Relaxed crystal structures

Sc12Ni6Ge (Im-3), relaxed in r2SCAN:
{"group": "Im-3", "cell": {"a": 8.943}, "sites": [["Sc", "24g", 0, 0.1872, 0.297], ["Ni", "12e", 0.1324, 0, 0.5], ["Ge", "2a", 0, 0, 0]]}

Sc3NiH4 (P4/mmm), relaxed in r2SCAN:
{"group": "P4/mmm", "cell": {"a": 3.262, "c": 8.041}, "sites": [["Ni", "1a", 0, 0, 0], ["Sc", "2h", 0.5, 0.5, 0.1942], ["Sc", "1b", 0, 0, 0.5], ["H", "4i", 0, 0.5, 0.3508]]}

NiSc5N4 (P63/mmc), relaxed in r2SCAN:
{"group": "P6_3/mmc", "cell": {"a": 3.174, "c": 28.6}, "sites": [["Sc", "2a", 0, 0, 0], ["N", "4f", "1/3", "2/3", 0.0457], ["Sc", "4f", "2/3", "1/3", 0.09], ["N", "4e", 0, 0, 0.1372], ["Sc", "4f", "1/3", "2/3", 0.1801], ["Ni", "2d", "2/3", "1/3", 0.25]]}

NiSc4N4 (I4/mmm), relaxed in r2SCAN:
{"group": "I4/mmm", "cell": {"a": 3.168, "c": 20.743}, "sites": [["Ni", "2a", 0, 0, 0], ["N", "4e", 0, 0, 0.0904], ["Sc", "4e", 0, 0, 0.411], ["Sc", "4e", 0, 0, 0.196], ["N", "4e", 0, 0, 0.3046]]}

NiSc4N4H (Immm), relaxed in r2SCAN:
{"group": "Immm", "cell": {"a": 3.195, "b": 3.161, "c": 20.832}, "sites": [["Ni", "2a", 0, 0, 0], ["H", "2b", 0, 0.5, 0.5], ["N", "4i", 0, 0, 0.092], ["Sc", "4i", 0, 0, 0.4104], ["Sc", "4i", 0, 0, 0.1963], ["N", "4i", 0, 0, 0.3043]]}

MgNiSc3N4 (Cmcm), relaxed in r2SCAN:
{"group": "Cmcm", "cell": {"a": 4.474, "b": 20.71, "c": 4.473}, "sites": [["Ni", "4c", 0, 0.2492, 0.25], ["N", "4c", 0, 0.1613, 0.25], ["N", "4c", 0, 0.3367, 0.25], ["Sc", "4c", 0, 0.055, 0.25], ["Sc", "4c", 0, 0.4463, 0.25], ["Mg", "4c", 0, 0.6576, 0.25], ["Sc", "4c", 0, 0.8386, 0.25], ["N", "4c", 0, 0.5519, 0.25], ["N", "4c", 0, 0.9434, 0.25]]}

NiSc4N4H (I4/mmm), relaxed in r2SCAN:
{"group": "I4/mmm", "cell": {"a": 3.153, "c": 21.387}, "sites": [["Ni", "2a", 0, 0, 0], ["H", "2b", 0, 0, 0.5], ["N", "4e", 0, 0, 0.0932], ["Sc", "4e", 0, 0, 0.4065], ["Sc", "4e", 0, 0, 0.1972], ["N", "4e", 0, 0, 0.3028]]}

MgNi2Sc7ON7H2 (Pmmm), relaxed in r2SCAN:
{"group": "Pmmm", "cell": {"a": 3.179, "b": 3.143, "c": 20.754}, "sites": [["Mg", "1a", 0, 0, 0], ["O", "1f", 0.5, 0.5, 0], ["N", "2q", 0, 0, 0.1009], ["Sc", "2t", 0.5, 0.5, 0.105], ["Ni", "2q", 0, 0, 0.1941], ["H", "2s", 0.5, 0, 0.194], ["N", "2q", 0, 0, 0.2866], ["Sc", "2t", 0.5, 0.5, 0.2842], ["Sc", "2q", 0, 0, 0.3917], ["N", "2t", 0.5, 0.5, 0.3912], ["N", "1c", 0, 0, 0.5], ["Sc", "1h", 0.5, 0.5, 0.5]]}

Ni2Sc8N8H (C2/m), relaxed in r2SCAN:
{"group": "C2/m", "cell": {"a": 21.048, "b": 3.166, "c": 6.347, "beta": 98.67}, "sites": [["H", "2a", 0, 0, 0], ["Ni", "4i", 0, 0, 0.2564], ["N", "4i", 0.0912, 0, 0.2978], ["N", "4i", 0.0913, 0, 0.7935], ["Sc", "4i", 0.589, 0, 0.0445], ["Sc", "4i", 0.5898, 0, 0.5449], ["Sc", "4i", 0.1962, 0, 0.348], ["Sc", "4i", 0.1961, 0, 0.8481], ["N", "4i", 0.6953, 0, 0.0975], ["N", "4i", 0.696, 0, 0.5981]]}

Ni2Sc8N8H (C2/m), relaxed in r2SCAN:
{"group": "C2/m", "cell": {"a": 4.483, "b": 20.803, "c": 4.483, "beta": 90.17}, "sites": [["H", "2a", 0, 0, 0], ["Ni", "4i", 0.2567, 0, 0.7434], ["N", "8j", 0.2537, 0.0913, 0.7464], ["Sc", "8j", 0.2498, 0.0894, 0.2499], ["Sc", "8j", 0.2502, 0.1961, 0.7499], ["N", "8j", 0.2494, 0.1956, 0.2497]]}

Ni3Sc12N12H2 (Immm), relaxed in r2SCAN:
{"group": "Immm", "cell": {"a": 9.539, "b": 3.165, "c": 20.817}, "sites": [["Ni", "2a", 0, 0, 0], ["Ni", "4e", 0.3388, 0, 0], ["H", "4e", 0.1686, 0, 0], ["N", "4i", 0, 0, 0.0917], ["N", "8m", 0.3352, 0, 0.0914], ["Sc", "4i", 0, 0, 0.4101], ["Sc", "8m", 0.3323, 0, 0.4107], ["Sc", "4i", 0, 0, 0.196], ["Sc", "8m", 0.3336, 0, 0.1963], ["N", "4i", 0, 0, 0.3038], ["N", "8m", 0.333, 0, 0.3047]]}

Ni3Sc12N12H2 (Immm), relaxed in r2SCAN:
{"group": "Immm", "cell": {"a": 3.162, "b": 3.186, "c": 61.833}, "sites": [["Ni", "2a", 0, 0, 0], ["Ni", "4i", 0, 0, 0.4806], ["H", "4j", 0.5, 0, 0.0166], ["Sc", "4i", 0, 0, 0.0503], ["N", "4i", 0, 0, 0.0861], ["Sc", "4i", 0, 0, 0.1226], ["N", "4i", 0, 0, 0.159], ["Sc", "4i", 0, 0, 0.1954], ["N", "4i", 0, 0, 0.2318], ["Sc", "4i", 0, 0, 0.2682], ["N", "4i", 0, 0, 0.3046], ["Sc", "4i", 0, 0, 0.341], ["N", "4i", 0, 0, 0.3774], ["Sc", "4i", 0, 0, 0.4137], ["N", "4i", 0, 0, 0.449]]}

Ni3Sc12N12H2 (P21/m), relaxed in r2SCAN:
{"group": "P2_1/m", "cell": {"a": 3.172, "b": 3.175, "c": 61.789, "beta": 89.99}, "sites": [["Ni", "2e", 0.2519, 0.25, 0.0095], ["Ni", "2e", 0.2565, 0.25, 0.0507], ["Ni", "2e", 0.2532, 0.25, 0.9708], ["H", "2e", 0.6091, 0.25, 0.9512], ["H", "2e", 0.9013, 0.25, 0.031], ["N", "2e", 0.2508, 0.25, 0.0822], ["Sc", "2e", 0.2508, 0.25, 0.1175], ["N", "2e", 0.2505, 0.25, 0.1539], ["Sc", "2e", 0.2503, 0.25, 0.1903], ["N", "2e", 0.2503, 0.25, 0.2267], ["Sc", "2e", 0.2502, 0.25, 0.2632], ["N", "2e", 0.2501, 0.25, 0.2996], ["Sc", "2e", 0.2501, 0.25, 0.336], ["N", "2e", 0.2501, 0.25, 0.3725], ["Sc", "2e", 0.25, 0.25, 0.4089], ["N", "2e", 0.25, 0.25, 0.4453], ["Sc", "2e", 0.25, 0.25, 0.4818], ["N", "2e", 0.25, 0.25, 0.5182], ["Sc", "2e", 0.25, 0.25, 0.5547], ["N", "2e", 0.25, 0.25, 0.5911], ["Sc", "2e", 0.25, 0.25, 0.6275], ["N", "2e", 0.2499, 0.25, 0.664], ["Sc", "2e", 0.2499, 0.25, 0.7004], ["N", "2e", 0.2498, 0.25, 0.7369], ["Sc", "2e", 0.2498, 0.25, 0.7733], ["N", "2e", 0.2497, 0.25, 0.8098], ["Sc", "2e", 0.2496, 0.25, 0.8461], ["N", "2e", 0.2496, 0.25, 0.8827], ["Sc", "2e", 0.2498, 0.25, 0.9185]]}
